Relaxed structures from a DFT study of interstitial H at the coherent twin boundary on (111) in CdTe (F-43m)

They can include metastable forms and reference structures, such as a clean host or a free molecule. Learned potentials proposed many of the starting structures, and made any amorphous part.

A guest at one site (Cd120HTe120, charge +1), relaxed in r2SCAN:
241
Lattice="13.9106 -8.0313 0 0 16.0625 0 0 0 37.8799" pbc="T T T"
Te 6.958 -4.013 2.818
Te 11.593 -4.014 2.818
Te 4.639 -0.076 2.794
Te 9.3 -0.012 2.803
Te 11.595 4.017 2.818
Te 2.252 4.057 2.795
Te 7.025 4.057 2.795
Te 0.003 8.035 2.818
Te 9.275 8.035 2.818
Te 13.888 8.02 2.803
Te 4.639 8.062 2.803
Te 2.319 12.049 2.818
Cd 4.639 2.68 3.027
Cd 9.276 -5.352 3.767
Cd 13.875 -5.395 3.769
Cd 7.013 -1.346 3.769
Cd 11.613 -1.347 3.781
Cd 9.313 2.636 3.768
Cd 2.339 6.749 3.769
Cd 6.938 6.749 3.769
Cd 11.575 6.684 3.781
Cd 0.002 10.711 3.767
Cd 4.639 10.733 3.781
Cd 2.265 14.716 3.769
H 4.637 2.68 5.36
Te 9.276 -5.352 6.606
Te 13.892 -5.338 6.607
Te 6.955 -1.361 6.607
Te 11.591 -1.335 6.617
Te 9.296 2.693 6.607
Te 2.298 6.706 6.607
Te 6.979 6.706 6.607
Te 11.596 6.697 6.617
Te 0.002 10.711 6.606
Te 4.639 10.708 6.617
Te 2.322 14.702 6.607
Te 4.639 2.68 7.034
Cd 9.285 -2.687 7.581
Cd 13.898 -2.666 7.601
Cd 11.61 1.339 7.581
Cd 13.903 5.344 7.581
Cd 9.29 5.365 7.6
Cd 2.314 9.387 7.581
Cd 6.963 9.387 7.581
Cd 11.579 9.37 7.581
Cd 4.639 13.371 7.601
Cd 2.152 1.244 7.653
Cd 7.126 1.243 7.652
Cd 4.639 5.551 7.652
Te 11.591 -6.691 10.416
Te 4.638 -2.674 10.429
Te 9.277 -2.676 10.416
Te 11.596 1.34 10.416
Te 0.002 5.356 10.429
Te 9.274 5.356 10.429
Te 2.32 9.374 10.416
Te 6.957 9.374 10.416
Te 0 13.386 10.416
Te 2.307 1.334 10.465
Te 6.969 1.333 10.465
Te 4.638 5.371 10.465
Cd 9.275 -5.352 11.377
Cd 13.89 -5.346 11.399
Cd 6.963 -1.358 11.398
Cd 11.59 -1.335 11.379
Cd 4.638 2.679 11.4
Cd 9.297 2.685 11.398
Cd 2.304 6.711 11.398
Cd 6.973 6.711 11.399
Cd 11.597 6.697 11.379
Cd 0.001 10.711 11.377
Cd 4.638 10.707 11.379
Cd 2.314 14.704 11.398
Te 9.275 -5.352 14.205
Te 13.907 -5.351 14.222
Te 6.958 -1.341 14.222
Te 11.593 -1.336 14.207
Te 4.638 2.679 14.22
Te 9.28 2.68 14.221
Te 2.316 6.699 14.221
Te 6.96 6.699 14.222
Te 11.594 6.695 14.207
Te 0.001 10.71 14.205
Te 4.638 10.71 14.207
Te 2.318 14.721 14.221
Cd 13.909 -8.031 15.166
Cd 11.586 -4.01 15.166
Cd 4.638 -0.003 15.166
Cd 9.278 0 15.166
Cd 13.905 0.006 15.166
Cd 2.315 4.02 15.166
Cd 6.961 4.02 15.166
Cd 11.6 4.021 15.166
Cd 4.638 8.037 15.167
Cd 9.281 8.037 15.166
Cd 2.319 12.041 15.166
Cd 6.957 12.041 15.166
Te 6.956 -4.016 17.996
Te 11.591 -4.013 17.996
Te 0.001 0.002 17.996
Te 4.638 0.002 17.996
Te 9.275 0.002 17.996
Te 2.319 4.018 17.996
Te 6.956 4.018 17.996
Te 11.595 4.018 17.996
Te -0.001 8.034 17.996
Te 4.638 8.034 17.997
Te 9.276 8.034 17.996
Te 2.319 12.047 17.996
Cd 11.594 -6.69 18.944
Cd 4.638 -2.676 18.941
Cd 9.273 -2.675 18.944
Cd 2.319 1.34 18.943
Cd 6.957 1.34 18.943
Cd 11.592 1.342 18.944
Cd 0 5.357 18.941
Cd 4.638 5.357 18.943
Cd 9.276 5.357 18.941
Cd 2.319 9.371 18.944
Cd 6.957 9.371 18.944
Cd 0.002 13.387 18.944
Te 11.593 -6.69 21.778
Te 4.638 -2.676 21.775
Te 9.274 -2.675 21.778
Te 2.319 1.341 21.777
Te 6.956 1.341 21.777
Te 11.593 1.341 21.778
Te 0 5.356 21.775
Te 4.638 5.356 21.777
Te 9.275 5.356 21.775
Te 2.319 9.371 21.778
Te 6.956 9.371 21.778
Te 0.001 13.387 21.778
Cd 9.274 -5.352 22.72
Cd 2.32 -1.337 22.719
Cd 6.955 -1.337 22.719
Cd 11.593 -1.337 22.719
Cd 0.001 2.68 22.719
Cd 4.638 2.679 22.719
Cd 9.274 2.68 22.719
Cd 2.319 6.694 22.719
Cd 6.956 6.694 22.719
Cd 11.593 6.695 22.719
Cd 0.001 10.71 22.72
Cd 4.638 10.71 22.719
Te 9.275 -5.352 25.558
Te 2.32 -1.337 25.556
Te 6.955 -1.337 25.556
Te 11.593 -1.337 25.557
Te 0.001 2.68 25.556
Te 4.638 2.679 25.557
Te 9.274 2.68 25.556
Te 2.319 6.694 25.556
Te 6.957 6.694 25.556
Te 11.593 6.694 25.557
Te 0.001 10.71 25.557
Te 4.638 10.711 25.557
Cd 6.956 -4.013 26.5
Cd 11.593 -4.014 26.5
Cd 0.001 0.002 26.496
Cd 4.638 0.002 26.501
Cd 9.274 0.002 26.496
Cd 2.32 4.017 26.501
Cd 6.956 4.017 26.501
Cd 11.593 4.017 26.5
Cd 0.001 8.033 26.5
Cd 4.638 8.032 26.496
Cd 9.274 8.033 26.5
Cd 2.319 12.049 26.5
Te 6.956 -4.012 29.347
Te 11.594 -4.014 29.347
Te 0.002 0.003 29.343
Te 4.638 0.003 29.349
Te 9.273 0.003 29.343
Te 2.32 4.017 29.348
Te 6.956 4.017 29.348
Te 11.592 4.017 29.347
Te 0.002 8.033 29.347
Te 4.638 8.032 29.343
Te 9.274 8.033 29.347
Te 2.32 12.05 29.347
Cd 9.275 -5.352 30.279
Cd 2.319 -1.335 30.283
Cd 6.957 -1.335 30.283
Cd 11.591 -1.335 30.277
Cd 0.002 2.678 30.283
Cd 4.638 2.679 30.284
Cd 9.274 2.678 30.283
Cd 2.321 6.695 30.283
Cd 6.955 6.695 30.282
Cd 11.595 6.696 30.277
Cd 0.001 10.711 30.28
Cd 4.638 10.708 30.277
Te 9.275 -5.352 33.125
Te 2.319 -1.335 33.128
Te 6.957 -1.335 33.128
Te 11.587 -1.333 33.122
Te 0.002 2.678 33.128
Te 4.638 2.679 33.131
Te 9.274 2.678 33.128
Te 2.322 6.695 33.128
Te 6.955 6.695 33.128
Te 11.6 6.699 33.122
Te 0.001 10.711 33.125
Te 4.638 10.703 33.122
Cd 13.906 -2.672 34.04
Cd 9.281 5.36 34.04
Cd 4.638 13.381 34.04
Cd 11.592 -6.689 34.059
Cd 9.274 -2.677 34.059
Cd 2.321 1.341 34.063
Cd 6.956 1.341 34.063
Cd 11.595 1.342 34.059
Cd 4.638 5.355 34.063
Cd 2.317 9.373 34.06
Cd 6.959 9.373 34.059
Cd 0.002 13.385 34.059
Te 11.593 -6.687 36.908
Te 9.273 -2.677 36.908
Te 13.887 -2.66 36.89
Te 2.324 1.343 36.917
Te 6.953 1.343 36.917
Te 11.595 1.344 36.908
Te 4.638 5.352 36.917
Te 9.301 5.371 36.89
Te 2.317 9.371 36.908
Te 6.96 9.371 36.908
Te 0.004 13.385 36.908
Te 4.638 13.358 36.89
Cd 13.908 -8.031 37.829
Cd 6.961 -4.017 37.85
Cd 11.588 -4.015 37.85
Cd 4.639 -0.039 37.802
Cd 9.279 0 37.829
Cd 2.284 4.039 37.802
Cd 6.993 4.039 37.802
Cd 11.6 4.016 37.85
Cd 4.638 8.038 37.829
Cd 9.277 8.04 37.85
Cd 0 8.039 37.85
Cd 2.316 12.045 37.85

A guest at one site (Cd120HTe120, charge +1), relaxed in r2SCAN:
241
Lattice="13.9106 -8.0313 0 0 16.0625 0 0 0 37.8799" pbc="T T T"
Te 6.959 -4.015 2.817
Te 11.598 -4.016 2.823
Te 0.005 -0.002 2.822
Te 4.645 -0.002 2.814
Te 9.277 0.001 2.817
Te 2.325 4.016 2.822
Te 6.973 4.021 2.805
Te 11.6 4.017 2.818
Te 0.004 8.03 2.82
Te 4.642 8.027 2.818
Te 9.279 8.032 2.82
Te 2.325 12.033 2.805
Cd 9.276 -5.353 3.749
Cd 11.595 -1.337 3.748
Cd 0.006 2.676 3.743
Cd 4.658 2.682 3.72
Cd 9.283 2.677 3.748
Cd 4.644 10.704 3.748
Cd 2.327 14.708 3.72
Cd 6.963 -1.34 3.752
Cd 2.323 6.695 3.753
Cd 6.961 6.693 3.751
Cd 11.595 6.692 3.753
Cd 0.005 10.707 3.751
Te 9.267 -5.345 6.6
Te 6.96 -1.339 6.603
Te 11.584 -1.334 6.6
Te -0.001 2.681 6.611
Te 4.677 2.691 6.574
Te 9.286 2.683 6.597
Te 2.321 6.697 6.606
Te 6.962 6.691 6.6
Te 11.592 6.693 6.606
Te 0.007 10.707 6.6
Te 4.641 10.698 6.597
Te 2.329 14.686 6.574
Cd 2.343 1.327 7.352
Cd 13.903 -2.663 7.512
Cd 6.982 1.336 7.539
Cd 11.6 1.344 7.543
Cd 4.641 5.363 7.536
Cd 13.907 5.35 7.536
Cd 6.957 9.364 7.543
Cd 11.579 9.373 7.512
Cd 4.655 13.368 7.539
Cd 9.273 -2.674 7.558
Cd 9.274 5.352 7.553
Cd 2.322 9.375 7.553
Te 2.665 1.142 10.278
Te 9.289 -2.683 10.408
Te 6.997 1.323 10.395
Te 11.594 1.366 10.394
Te 13.894 5.348 10.394
Te 0.006 5.433 10.384
Te 4.636 5.376 10.394
Te 9.271 5.36 10.403
Te 11.529 9.33 10.384
Te 2.314 9.373 10.403
Te 6.935 9.358 10.394
Te 4.674 13.361 10.395
H 1.29 1.934 10.806
Cd 6.977 -1.349 11.377
Cd 11.568 -1.282 11.365
Cd 9.291 2.694 11.372
Cd 4.811 2.773 11.433
Cd 2.35 6.721 11.405
Cd 6.963 6.698 11.372
Cd 11.585 6.655 11.405
Cd 0.002 10.703 11.372
Cd 4.633 10.689 11.372
Cd 9.215 10.706 11.365
Cd 2.325 14.53 11.432
Cd 13.3 -4.999 11.613
Te 9.276 -5.349 14.2
Te 2.317 -1.337 14.23
Te 6.961 -1.339 14.204
Te 11.591 -1.339 14.2
Te 4.637 2.681 14.23
Te 9.268 2.677 14.203
Te 13.907 2.688 14.202
Te 2.314 6.725 14.22
Te 6.947 6.695 14.202
Te 11.565 6.684 14.22
Te 4.637 10.718 14.202
Te 13.909 -5.35 14.285
Cd 6.956 -4.015 15.165
Cd 11.56 -3.994 15.218
Cd 4.655 -0.008 15.17
Cd 9.276 0.003 15.165
Cd 13.89 0.019 15.171
Cd 6.967 4.027 15.179
Cd 11.583 4.001 15.174
Cd 2.344 4.069 15.174
Cd 9.25 8.044 15.171
Cd 13.88 7.986 15.174
Cd 4.647 8.05 15.174
Cd 2.317 12.036 15.179
Te 13.908 -8.026 17.997
Te 6.953 -4.013 17.993
Te 11.582 -4.007 18.029
Te 4.637 0.003 17.995
Te 9.273 0.005 17.993
Te 13.906 0.008 17.997
Te 2.315 4.02 17.997
Te 6.953 4.021 18.003
Te 11.589 4.018 17.999
Te 4.635 8.037 17.999
Te 9.267 8.035 17.997
Te 2.315 12.051 18.003
Cd 2.32 1.34 18.949
Cd 4.637 -2.676 18.951
Cd 9.256 -2.664 18.963
Cd 6.956 1.342 18.951
Cd 11.588 1.342 18.957
Cd 0.001 5.366 18.955
Cd 4.635 5.361 18.953
Cd 9.272 5.359 18.954
Cd 13.906 5.357 18.953
Cd 2.316 9.373 18.954
Cd 6.952 9.376 18.957
Cd 11.584 9.367 18.955
Te 11.59 -6.691 21.783
Te 4.636 -2.673 21.78
Te 9.269 -2.672 21.789
Te 2.317 1.342 21.777
Te 6.953 1.342 21.78
Te 11.59 1.342 21.784
Te 0 5.359 21.783
Te 4.634 5.358 21.782
Te 9.272 5.358 21.782
Te 13.908 5.358 21.782
Te 2.317 9.373 21.782
Te 6.953 9.374 21.784
Cd 9.272 -5.351 22.733
Cd 2.317 -1.335 22.729
Cd 6.951 -1.333 22.736
Cd 11.591 -1.335 22.733
Cd -0.001 2.68 22.73
Cd 4.636 2.68 22.729
Cd 9.271 2.681 22.731
Cd 13.909 2.681 22.731
Cd 2.318 6.697 22.734
Cd 6.954 6.696 22.731
Cd 11.59 6.695 22.734
Cd 4.634 10.713 22.731
Te 9.274 -5.352 25.564
Te 2.318 -1.335 25.561
Te 6.954 -1.335 25.567
Te 11.592 -1.336 25.564
Te 0 2.68 25.562
Te 4.636 2.679 25.561
Te 9.273 2.68 25.563
Te 2.318 6.696 25.565
Te 6.955 6.695 25.563
Te 11.592 6.695 25.565
Te 0 10.711 25.563
Te 4.636 10.712 25.563
Cd 6.955 -4.014 26.513
Cd 11.593 -4.013 26.514
Cd 0 0.003 26.512
Cd 4.635 0.003 26.514
Cd 9.274 0.003 26.513
Cd 2.318 4.018 26.512
Cd 6.954 4.018 26.513
Cd 11.592 4.017 26.513
Cd 0 8.035 26.514
Cd 4.637 8.034 26.513
Cd 9.273 8.034 26.514
Cd 2.318 12.05 26.513
Te 6.957 -4.015 29.354
Te 11.594 -4.014 29.355
Te 0.002 0.002 29.353
Te 4.638 0.002 29.355
Te 9.276 0.002 29.354
Te 2.32 4.017 29.353
Te 6.956 4.017 29.354
Te 11.594 4.017 29.354
Te 0.001 8.033 29.355
Te 4.638 8.033 29.354
Te 9.275 8.033 29.355
Te 2.32 12.049 29.354
Cd 9.275 -5.353 30.297
Cd 2.32 -1.337 30.296
Cd 6.957 -1.337 30.295
Cd 11.594 -1.337 30.297
Cd 0.002 2.679 30.297
Cd 4.638 2.679 30.296
Cd 9.275 2.679 30.296
Cd 2.32 6.694 30.294
Cd 6.956 6.694 30.296
Cd 11.594 6.695 30.294
Cd 0.002 10.711 30.296
Cd 4.638 10.71 30.296
Te 9.276 -5.354 33.137
Te 2.322 -1.337 33.136
Te 6.96 -1.339 33.134
Te 11.595 -1.338 33.137
Te 0.003 2.678 33.136
Te 4.639 2.677 33.136
Te 9.277 2.678 33.135
Te 2.321 6.692 33.134
Te 6.958 6.693 33.136
Te 11.596 6.695 33.134
Te 0.003 10.71 33.136
Te 4.64 10.708 33.135
Cd 11.595 -6.692 34.074
Cd 4.641 -2.677 34.069
Cd 9.278 -2.677 34.074
Cd 2.321 1.339 34.074
Cd 6.959 1.339 34.069
Cd 11.596 1.34 34.073
Cd 0.003 5.355 34.073
Cd 4.639 5.355 34.072
Cd 9.278 5.356 34.069
Cd 2.321 9.369 34.069
Cd 6.958 9.37 34.073
Cd 0.003 13.387 34.072
Te 11.596 -6.692 36.918
Te 4.642 -2.678 36.913
Te 9.279 -2.678 36.919
Te 2.323 1.339 36.919
Te 6.961 1.338 36.913
Te 11.597 1.339 36.918
Te 0.004 5.354 36.918
Te 4.64 5.353 36.916
Te 9.282 5.357 36.913
Te 2.323 9.365 36.913
Te 6.959 9.369 36.918
Te 0.005 13.387 36.916
Cd 6.96 -4.016 37.849
Cd 4.643 -0.001 37.845
Cd 9.278 0 37.849
Cd 6.964 4.017 37.838
Cd 2.323 12.043 37.838
Cd 11.597 -4.016 37.853
Cd 0.004 0.001 37.851
Cd 2.322 4.016 37.851
Cd 11.598 4.017 37.85
Cd 0.004 8.031 37.851
Cd 4.641 8.029 37.85
Cd 9.278 8.032 37.851

A guest at one site (Cd120HTe120, charge +1), relaxed in r2SCAN:
241
Lattice="13.9106 -8.0313 0 0 16.0625 0 0 0 37.8799" pbc="T T T"
Te 11.589 -4.011 2.815
Te 0.001 0.002 2.815
Te 4.638 0.009 2.832
Te 9.275 0.002 2.815
Te 13.907 0.004 2.815
Te 2.326 4.014 2.832
Te 6.951 4.014 2.832
Te 11.598 4.02 2.815
Te 4.638 8.033 2.815
Te 9.279 8.036 2.815
Te 2.32 12.044 2.815
Te 6.956 12.044 2.815
Cd 13.906 -5.351 3.739
Cd 6.959 -1.342 3.739
Cd 9.281 2.68 3.739
Cd 2.316 6.699 3.739
Cd 6.961 6.699 3.739
Cd 2.318 14.72 3.739
Cd 9.275 -5.352 3.755
Cd 11.592 -1.336 3.751
Cd 4.638 2.679 3.786
Cd 11.595 6.696 3.751
Cd 0.001 10.71 3.755
Cd 4.638 10.709 3.751
Te 9.275 -5.352 6.603
Te 13.894 -5.345 6.588
Te 6.959 -1.355 6.588
Te 11.587 -1.333 6.599
Te 9.293 2.686 6.588
Te 2.305 6.706 6.588
Te 6.972 6.707 6.588
Te 11.6 6.699 6.599
Te 0.001 10.71 6.603
Te 4.638 10.703 6.599
Te 2.317 14.707 6.588
Te 4.638 2.679 6.659
Cd 9.279 -2.68 7.547
Cd 13.905 -2.671 7.528
Cd 2.274 1.314 7.502
Cd 7.002 1.315 7.502
Cd 11.6 1.34 7.547
Cd 4.638 5.409 7.502
Cd 9.283 5.361 7.528
Cd 13.908 5.351 7.547
Cd 2.318 9.378 7.547
Cd 6.959 9.378 7.547
Cd 11.587 9.371 7.547
Cd 4.638 13.379 7.528
Te 11.592 -6.688 10.4
Te 9.274 -2.677 10.4
Te 13.888 -2.661 10.384
Te 2.244 1.297 10.379
Te 7.032 1.297 10.379
Te 11.595 1.343 10.4
Te 4.638 5.444 10.379
Te 9.299 5.37 10.384
Te 2.317 9.372 10.4
Te 6.959 9.372 10.4
Te 0.002 13.385 10.4
Te 4.638 13.36 10.384
Cd 4.638 2.679 10.522
Cd 9.275 -5.352 11.353
Cd 13.873 -5.308 11.354
Cd 6.938 -1.392 11.354
Cd 11.574 -1.325 11.361
Cd 9.313 2.723 11.354
Cd 2.262 6.707 11.354
Cd 7.014 6.707 11.354
Cd 11.613 6.706 11.361
Cd 0.001 10.711 11.353
Cd 4.638 10.688 11.361
Cd 2.338 14.671 11.354
H 4.638 2.679 12.932
Te 9.275 -5.352 14.191
Te 13.89 -5.364 14.191
Te 6.977 -1.349 14.191
Te 11.596 -1.338 14.197
Te 9.297 2.668 14.19
Te 2.319 6.72 14.191
Te 6.957 6.72 14.191
Te 11.591 6.694 14.197
Te 0.001 10.711 14.191
Te 4.638 10.713 14.197
Te 2.299 14.713 14.191
Te 4.638 2.68 14.604
Cd 11.577 -4.009 15.161
Cd 4.638 -0.187 15.23
Cd 9.288 -0.006 15.172
Cd 13.9 0.014 15.161
Cd 11.61 4.022 15.161
Cd 2.155 4.113 15.23
Cd 7.121 4.113 15.229
Cd 4.638 8.049 15.172
Cd 9.287 8.045 15.161
Cd 13.898 8.026 15.172
Cd 2.315 12.033 15.161
Cd 6.961 12.033 15.161
Te 6.957 -4.013 17.991
Te 11.594 -4.014 17.991
Te 4.638 -0.009 18.038
Te 9.281 -0.002 17.996
Te 2.31 4.023 18.038
Te 6.966 4.023 18.038
Te 11.593 4.017 17.991
Te 0.002 8.033 17.991
Te 4.638 8.041 17.996
Te 9.274 8.033 17.991
Te 13.905 8.03 17.996
Te 2.319 12.05 17.991
Cd 11.587 -6.688 18.952
Cd 9.275 -2.681 18.952
Cd 13.889 -2.662 18.975
Cd 2.301 1.33 18.965
Cd 6.975 1.33 18.965
Cd 11.599 1.343 18.952
Cd 4.638 5.378 18.965
Cd 9.297 5.369 18.975
Cd 2.314 9.376 18.952
Cd 6.961 9.376 18.952
Cd 0 13.381 18.952
Cd 4.638 13.362 18.975
Te 11.592 -6.69 21.78
Te 9.274 -2.676 21.78
Te 13.907 -2.672 21.797
Te 2.318 1.339 21.79
Te 6.958 1.34 21.79
Te 11.594 1.341 21.78
Te 4.638 5.358 21.79
Te 9.28 5.359 21.797
Te 2.319 9.372 21.78
Te 6.957 9.372 21.78
Te 0.001 13.386 21.78
Te 4.638 13.382 21.797
Cd 9.275 -5.352 22.735
Cd 13.907 -5.353 22.738
Cd 6.959 -1.34 22.738
Cd 11.586 -1.333 22.74
Cd 4.638 2.679 22.737
Cd 9.279 2.678 22.738
Cd 2.318 6.698 22.738
Cd 6.957 6.698 22.738
Cd 11.6 6.699 22.74
Cd 0.001 10.71 22.735
Cd 4.638 10.702 22.74
Cd 2.317 14.723 22.738
Te 9.275 -5.353 25.565
Te 2.318 -1.337 25.568
Te 6.957 -1.337 25.568
Te 11.591 -1.336 25.569
Te 0 2.678 25.568
Te 4.638 2.679 25.567
Te 9.275 2.678 25.568
Te 2.319 6.695 25.568
Te 6.956 6.695 25.568
Te 11.595 6.696 25.569
Te 0.001 10.71 25.565
Te 4.638 10.708 25.569
Cd 6.956 -4.015 26.518
Cd 11.592 -4.014 26.518
Cd 0.002 0.002 26.523
Cd 4.638 0.001 26.518
Cd 9.273 0.002 26.523
Cd 2.319 4.017 26.518
Cd 6.957 4.018 26.518
Cd 11.594 4.017 26.518
Cd 0 8.033 26.518
Cd 4.638 8.032 26.523
Cd 9.275 8.033 26.518
Cd 2.319 12.048 26.518
Te 6.956 -4.014 29.357
Te 11.594 -4.014 29.357
Te 0.001 0.001 29.361
Te 4.638 0.002 29.357
Te 9.275 0.001 29.361
Te 2.32 4.017 29.357
Te 6.956 4.017 29.357
Te 11.593 4.017 29.357
Te 0.001 8.033 29.357
Te 4.638 8.033 29.361
Te 9.274 8.033 29.357
Te 2.319 12.049 29.357
Cd 9.275 -5.353 30.3
Cd 2.32 -1.337 30.302
Cd 6.955 -1.337 30.302
Cd 11.594 -1.338 30.302
Cd 0.002 2.68 30.302
Cd 4.638 2.679 30.301
Cd 9.274 2.679 30.302
Cd 2.319 6.694 30.302
Cd 6.957 6.694 30.302
Cd 11.592 6.694 30.302
Cd 0.001 10.71 30.3
Cd 4.638 10.711 30.302
Te 9.275 -5.353 33.137
Te 2.32 -1.336 33.139
Te 6.956 -1.336 33.139
Te 11.596 -1.338 33.14
Te 0.002 2.679 33.139
Te 4.638 2.679 33.138
Te 9.274 2.679 33.139
Te 2.32 6.693 33.139
Te 6.956 6.693 33.139
Te 11.591 6.693 33.14
Te 0.001 10.71 33.137
Te 4.638 10.713 33.14
Cd 11.593 -6.691 34.074
Cd 4.638 -2.673 34.082
Cd 9.275 -2.675 34.074
Cd 2.32 1.341 34.078
Cd 6.956 1.341 34.078
Cd 11.593 1.34 34.074
Cd 0.003 5.355 34.082
Cd 4.638 5.355 34.078
Cd 9.273 5.355 34.082
Cd 2.32 9.371 34.074
Cd 6.956 9.372 34.074
Cd 0.001 13.387 34.074
Te 11.594 -6.69 36.916
Te 4.638 -2.67 36.924
Te 9.274 -2.675 36.916
Te 2.32 1.341 36.921
Te 6.956 1.341 36.921
Te 11.593 1.341 36.916
Te 0.005 5.353 36.924
Te 4.638 5.355 36.921
Te 9.271 5.353 36.924
Te 2.319 9.371 36.916
Te 6.957 9.371 36.916
Te 0.002 13.387 36.916
Cd 6.956 -4.015 37.85
Cd 11.592 -4.013 37.85
Cd 0 0.001 37.85
Cd 9.276 0.001 37.85
Cd 11.594 4.018 37.85
Cd 0 8.034 37.85
Cd 4.638 8.034 37.85
Cd 9.276 8.034 37.85
Cd 2.32 12.047 37.85
Cd 4.638 0.007 37.863
Cd 2.324 4.015 37.863
Cd 6.952 4.015 37.863
